Relaxed surfaces of WO3 (Pmn21)

Miller indices refer to the conventional cell with roughly a = 12.8 Å, b = 3.9 Å, c = 7.4 Å. A slab's termination, or an adsorbate's site, needn't be the most stable one. Unless it was free, the lattice is the bulk crystal's, which may come from another functional.

A (010) slab with H2O added as an adsorbate (2 H, 37 O and 12 W atoms), relaxed in r2SCAN+U with the first 21 atoms held:
51
Lattice="7.3092 0 0 0 12.6871 0 0 0 22.6679" pbc="T T F"
O 3.641 0.006 5.942
O 5.487 3.207 5.953
O 1.817 9.479 5.953
W 3.639 0.006 7.625
W 5.512 3.168 7.634
W 1.792 9.514 7.634
O 4.977 1.374 7.933
O 0.071 2.768 7.942
O 6.068 5.042 7.931
O 1.226 7.644 7.927
O 7.227 9.919 7.94
O 2.318 11.312 7.934
O 2.35 1.409 7.955
O 3.64 3.636 7.985
O 3.659 9.053 7.986
O 4.942 11.284 7.952
O 1.328 4.991 8.157
O 5.965 7.7 8.162
W 1.865 3.181 8.442
W 5.434 9.528 8.44
W 7.295 6.349 8.474
O 3.679 0.025 9.966
O 5.53 3.248 10.011
O 1.817 9.458 10.046
O 1.868 3.106 10.16
O 7.286 6.324 10.193
O 5.412 9.602 10.158
W 3.657 0.007 11.685
W 5.524 3.173 11.731
W 1.771 9.534 11.773
O 2.326 11.367 11.987
O 4.984 1.37 12.058
O 1.278 7.732 12.137
O 7.275 9.997 12.071
O 2.415 1.313 12.225
O 7.302 2.711 12.181
O 3.724 3.591 12.213
O 6.01 4.932 12.246
O 5.967 7.718 12.208
O 3.591 9.112 12.24
O 4.895 11.395 12.225
O 1.324 4.971 12.253
W 1.864 3.171 12.532
W 7.308 6.35 12.517
W 5.442 9.516 12.492
O 1.673 9.648 14.137
O 1.846 3.133 14.216
O 0.02 6.424 14.206
O 5.569 9.558 14.185
H 0.774 9.652 14.493
H 2.144 8.939 14.589

A (010) slab with H2O added as an adsorbate (2 H, 37 O and 12 W atoms), relaxed in r2SCAN+U with the first 21 atoms held:
51
Lattice="7.3092 0 0 0 12.6871 0 0 0 22.6679" pbc="T T F"
O 3.641 0.006 5.942
O 5.487 3.207 5.953
O 1.817 9.479 5.953
W 3.639 0.006 7.625
W 5.512 3.168 7.634
W 1.792 9.514 7.634
O 4.977 1.374 7.933
O 0.071 2.768 7.942
O 6.068 5.042 7.931
O 1.226 7.644 7.927
O 7.227 9.919 7.94
O 2.318 11.312 7.934
O 2.35 1.409 7.955
O 3.64 3.636 7.985
O 3.659 9.053 7.986
O 4.942 11.284 7.952
O 1.328 4.991 8.157
O 5.965 7.7 8.162
W 1.865 3.181 8.442
W 5.434 9.528 8.44
W 7.295 6.349 8.474
O 3.753 0.072 9.959
O 5.541 3.319 10.024
O 1.929 9.505 10.069
O 1.871 3.103 10.16
O 7.269 6.289 10.188
O 5.347 9.591 10.161
W 3.776 0.077 11.677
W 5.532 3.283 11.745
W 1.746 9.686 11.81
O 7.273 10.133 11.88
O 1.306 7.743 11.951
O 2.412 11.41 11.985
O 5.049 1.402 12.065
O 2.46 1.319 12.211
O 0.008 2.733 12.202
O 3.746 3.6 12.215
O 1.384 4.971 12.245
O 6.046 7.776 12.172
O 4.93 11.394 12.206
O 6.058 4.982 12.252
O 3.651 9.014 12.395
W 1.852 3.139 12.535
W 0.151 6.407 12.465
W 5.574 9.544 12.467
H 3.316 8.868 13.318
O 1.752 9.504 13.812
O 5.747 9.596 14.144
O 1.859 3.111 14.217
O 0.182 6.56 14.151
H 1.159 8.925 14.304

A (010) slab with H2O added as an adsorbate (2 H, 37 O and 12 W atoms), relaxed in r2SCAN+U with the first 21 atoms held:
51
Lattice="7.3092 0 0 0 12.6871 0 0 0 22.6679" pbc="T T F"
O 3.641 0.006 5.942
O 5.487 3.207 5.953
O 1.817 9.479 5.953
W 3.639 0.006 7.625
W 5.512 3.168 7.634
W 1.792 9.514 7.634
O 4.977 1.374 7.933
O 0.071 2.768 7.942
O 6.068 5.042 7.931
O 1.226 7.644 7.927
O 7.227 9.919 7.94
O 2.318 11.312 7.934
O 2.35 1.409 7.955
O 3.64 3.636 7.985
O 3.659 9.053 7.986
O 4.942 11.284 7.952
O 1.328 4.991 8.157
O 5.965 7.7 8.162
W 1.865 3.181 8.442
W 5.434 9.528 8.44
W 7.295 6.349 8.474
O 3.68 0.025 9.966
O 5.533 3.255 10.013
O 1.84 9.466 10.045
O 1.868 3.107 10.16
O 7.288 6.323 10.193
O 5.401 9.601 10.158
W 3.66 0.009 11.685
W 5.526 3.177 11.732
W 1.779 9.535 11.773
O 7.285 10.003 12.041
O 2.341 11.367 11.999
O 4.988 1.377 12.058
O 1.289 7.731 12.125
O 2.419 1.318 12.22
O 7.304 2.717 12.182
O 3.727 3.597 12.214
O 5.975 7.724 12.202
O 4.905 11.403 12.222
O 6.014 4.938 12.251
O 1.328 4.975 12.252
O 3.603 9.118 12.261
W 1.868 3.174 12.531
W 0.004 6.353 12.513
W 5.45 9.523 12.486
O 1.62 9.624 14.131
O 1.851 3.132 14.215
O 0.035 6.438 14.202
O 5.621 9.57 14.175
H 0.698 9.598 14.428
H 2.07 8.899 14.578

A (010) slab with H2O added as an adsorbate (2 H, 37 O and 12 W atoms), relaxed in r2SCAN+U with the first 21 atoms held:
51
Lattice="7.3092 0 0 0 12.6871 0 0 0 22.6679" pbc="T T F"
O 3.641 0.006 5.942
O 5.487 3.207 5.953
O 1.817 9.479 5.953
W 3.639 0.006 7.625
W 5.512 3.168 7.634
W 1.792 9.514 7.634
O 4.977 1.374 7.933
O 0.071 2.768 7.942
O 6.068 5.042 7.931
O 1.226 7.644 7.927
O 7.227 9.919 7.94
O 2.318 11.312 7.934
O 2.35 1.409 7.955
O 3.64 3.636 7.985
O 3.659 9.053 7.986
O 4.942 11.284 7.952
O 1.328 4.991 8.157
O 5.965 7.7 8.162
W 1.865 3.181 8.442
W 5.434 9.528 8.44
W 7.295 6.349 8.474
O 3.624 0.012 10.013
O 5.528 3.289 9.993
O 1.762 9.43 9.988
O 1.862 3.12 10.16
O 7.3 6.351 10.196
O 5.448 9.568 10.16
W 3.659 0.01 11.739
W 5.515 3.197 11.711
W 1.784 9.513 11.706
O 4.982 1.388 11.989
O 2.326 11.307 12.029
O 4.945 11.363 12.086
O 2.37 1.328 12.164
O 7.284 2.729 12.172
O 3.718 3.595 12.209
O 6.008 4.954 12.233
O 1.301 7.754 12.229
O 3.589 9.097 12.181
O 0.016 9.973 12.176
O 1.328 4.977 12.258
O 5.983 7.728 12.293
W 1.855 3.168 12.513
W 5.441 9.53 12.493
W 0.007 6.347 12.56
O 3.757 12.661 14.087
O 1.846 3.08 14.2
O 0.017 6.341 14.244
O 5.397 9.695 14.181
H 4.114 11.854 14.481
H 2.972 0.233 14.58

A (010) slab with NH3 added as an adsorbate (3 H, 1 N, 36 O and 12 W atoms), relaxed in r2SCAN+U with the first 21 atoms held:
52
Lattice="7.3092 0 0 0 12.6871 0 0 0 22.6679" pbc="T T F"
O 3.641 0.006 5.942
O 5.487 3.207 5.953
O 1.817 9.479 5.953
W 3.639 0.006 7.625
W 5.512 3.168 7.634
W 1.792 9.514 7.634
O 4.977 1.374 7.933
O 0.071 2.768 7.942
O 6.068 5.042 7.931
O 1.226 7.644 7.927
O 7.227 9.919 7.94
O 2.318 11.312 7.934
O 2.35 1.409 7.955
O 3.64 3.636 7.985
O 3.659 9.053 7.986
O 4.942 11.284 7.952
O 1.328 4.991 8.157
O 5.965 7.7 8.162
W 1.865 3.181 8.442
W 5.434 9.528 8.44
W 7.295 6.349 8.474
O 5.524 3.189 10.037
O 1.766 9.427 10.016
O 3.619 12.678 9.963
O 1.866 3.102 10.158
O 0.009 6.375 10.194
O 5.432 9.607 10.16
W 3.617 0.007 11.681
W 1.779 9.508 11.734
W 5.539 3.15 11.778
O 4.956 1.327 12.03
O 0.027 2.707 12.11
O 3.687 3.601 12.128
O 6.004 4.972 12.111
O 2.308 11.324 12.053
O 2.391 1.302 12.206
O 1.313 4.995 12.22
O 5.961 7.74 12.242
O 3.573 9.109 12.214
O 7.307 9.993 12.187
O 4.876 11.392 12.234
O 1.275 7.765 12.261
W 1.875 3.214 12.474
W 7.26 6.353 12.511
W 5.44 9.551 12.531
N 5.537 3.128 14.15
O 1.874 3.156 14.172
O 7.216 6.259 14.201
O 5.455 9.577 14.217
H 5.952 2.277 14.514
H 4.599 3.209 14.535
H 6.08 3.907 14.513

A (010) slab with NH3 added as an adsorbate (3 H, 1 N, 36 O and 12 W atoms), relaxed in r2SCAN+U with the first 21 atoms held:
52
Lattice="7.3092 0 0 0 12.6871 0 0 0 22.6679" pbc="T T F"
O 3.641 0.006 5.942
O 5.487 3.207 5.953
O 1.817 9.479 5.953
W 3.639 0.006 7.625
W 5.512 3.168 7.634
W 1.792 9.514 7.634
O 4.977 1.374 7.933
O 0.071 2.768 7.942
O 6.068 5.042 7.931
O 1.226 7.644 7.927
O 7.227 9.919 7.94
O 2.318 11.312 7.934
O 2.35 1.409 7.955
O 3.64 3.636 7.985
O 3.659 9.053 7.986
O 4.942 11.284 7.952
O 1.328 4.991 8.157
O 5.965 7.7 8.162
W 1.865 3.181 8.442
W 5.434 9.528 8.44
W 7.295 6.349 8.474
O 5.522 3.196 10.044
O 1.762 9.437 10.014
O 3.637 12.677 9.964
O 1.86 3.099 10.158
O 0.013 6.375 10.193
O 5.431 9.603 10.16
W 3.643 0.008 11.682
W 1.771 9.527 11.733
W 5.518 3.176 11.783
O 4.957 1.332 12.037
O 0.018 2.709 12.127
O 3.678 3.601 12.12
O 6.01 4.979 12.111
O 2.314 11.326 12.053
O 2.393 1.296 12.207
O 1.318 4.986 12.224
O 5.97 7.733 12.243
O 3.571 9.106 12.216
O 7.305 9.991 12.183
O 4.882 11.385 12.228
O 1.283 7.769 12.264
W 1.855 3.185 12.478
W 7.292 6.353 12.514
W 5.429 9.529 12.53
O 1.873 3.139 14.176
N 5.508 3.147 14.156
O 7.235 6.261 14.204
O 5.45 9.567 14.215
H 5.983 2.328 14.519
H 4.564 3.157 14.533
H 5.99 3.962 14.528

A (010) slab with NH3 added as an adsorbate (3 H, 1 N, 36 O and 12 W atoms), relaxed in r2SCAN+U with the first 21 atoms held:
52
Lattice="7.3092 0 0 0 12.6871 0 0 0 22.6679" pbc="T T F"
O 3.641 0.006 5.942
O 5.487 3.207 5.953
O 1.817 9.479 5.953
W 3.639 0.006 7.625
W 5.512 3.168 7.634
W 1.792 9.514 7.634
O 4.977 1.374 7.933
O 0.071 2.768 7.942
O 6.068 5.042 7.931
O 1.226 7.644 7.927
O 7.227 9.919 7.94
O 2.318 11.312 7.934
O 2.35 1.409 7.955
O 3.64 3.636 7.985
O 3.659 9.053 7.986
O 4.942 11.284 7.952
O 1.328 4.991 8.157
O 5.965 7.7 8.162
W 1.865 3.181 8.442
W 5.434 9.528 8.44
W 7.295 6.349 8.474
O 5.517 3.264 9.992
O 1.775 9.431 9.994
O 3.65 12.684 10.029
O 1.852 3.136 10.16
O 7.303 6.345 10.196
O 5.447 9.572 10.159
W 5.501 3.194 11.711
W 1.79 9.5 11.713
W 3.648 0 11.765
O 4.971 1.391 12.047
O 2.344 1.338 12.096
O 2.327 11.302 12.058
O 4.951 11.355 12.114
O 7.271 2.726 12.174
O 3.704 3.6 12.198
O 5.995 4.949 12.227
O 1.302 7.743 12.227
O 3.591 9.091 12.198
O 0.024 9.966 12.177
O 1.314 4.97 12.27
O 5.983 7.72 12.26
W 1.844 3.158 12.495
W 5.449 9.528 12.499
W 7.303 6.345 12.554
N 3.679 0.025 14.142
O 1.86 3.028 14.185
O 7.301 6.348 14.239
O 5.433 9.637 14.189
H 4.598 0.303 14.469
H 3.003 0.681 14.525
H 3.493 11.797 14.54

A (010) slab (36 O and 12 W atoms), relaxed in r2SCAN+U with the first 21 atoms held:
48
Lattice="7.3092 0 0 0 12.6871 0 0 0 22.6679" pbc="T T F"
O 3.641 0.006 5.942
O 5.487 3.207 5.953
O 1.817 9.479 5.953
W 3.639 0.006 7.625
W 5.512 3.168 7.634
W 1.792 9.514 7.634
O 4.977 1.374 7.933
O 0.071 2.768 7.942
O 6.068 5.042 7.931
O 1.226 7.644 7.927
O 7.227 9.919 7.94
O 2.318 11.312 7.934
O 2.35 1.409 7.955
O 3.64 3.636 7.985
O 3.659 9.053 7.986
O 4.942 11.284 7.952
O 1.328 4.991 8.157
O 5.965 7.7 8.162
W 1.865 3.181 8.442
W 5.434 9.528 8.44
W 7.295 6.349 8.474
O 3.65 0.002 9.978
O 5.523 3.244 10.008
O 1.772 9.445 10.008
O 1.866 3.102 10.16
O 7.302 6.345 10.194
O 5.432 9.604 10.159
W 3.651 0.005 11.697
W 5.517 3.178 11.728
W 1.778 9.521 11.728
O 4.972 1.358 12.041
O 2.322 11.331 12.04
O 2.4 1.3 12.222
O 7.288 2.707 12.181
O 3.718 3.577 12.218
O 6.005 4.935 12.216
O 1.319 4.968 12.246
O 5.974 7.721 12.241
O 1.291 7.756 12.223
O 3.576 9.11 12.217
O 0.005 9.981 12.181
O 4.892 11.388 12.229
W 1.853 3.169 12.531
W 7.305 6.349 12.541
W 5.438 9.519 12.532
O 1.833 3.125 14.213
O 7.299 6.348 14.223
O 5.46 9.558 14.214
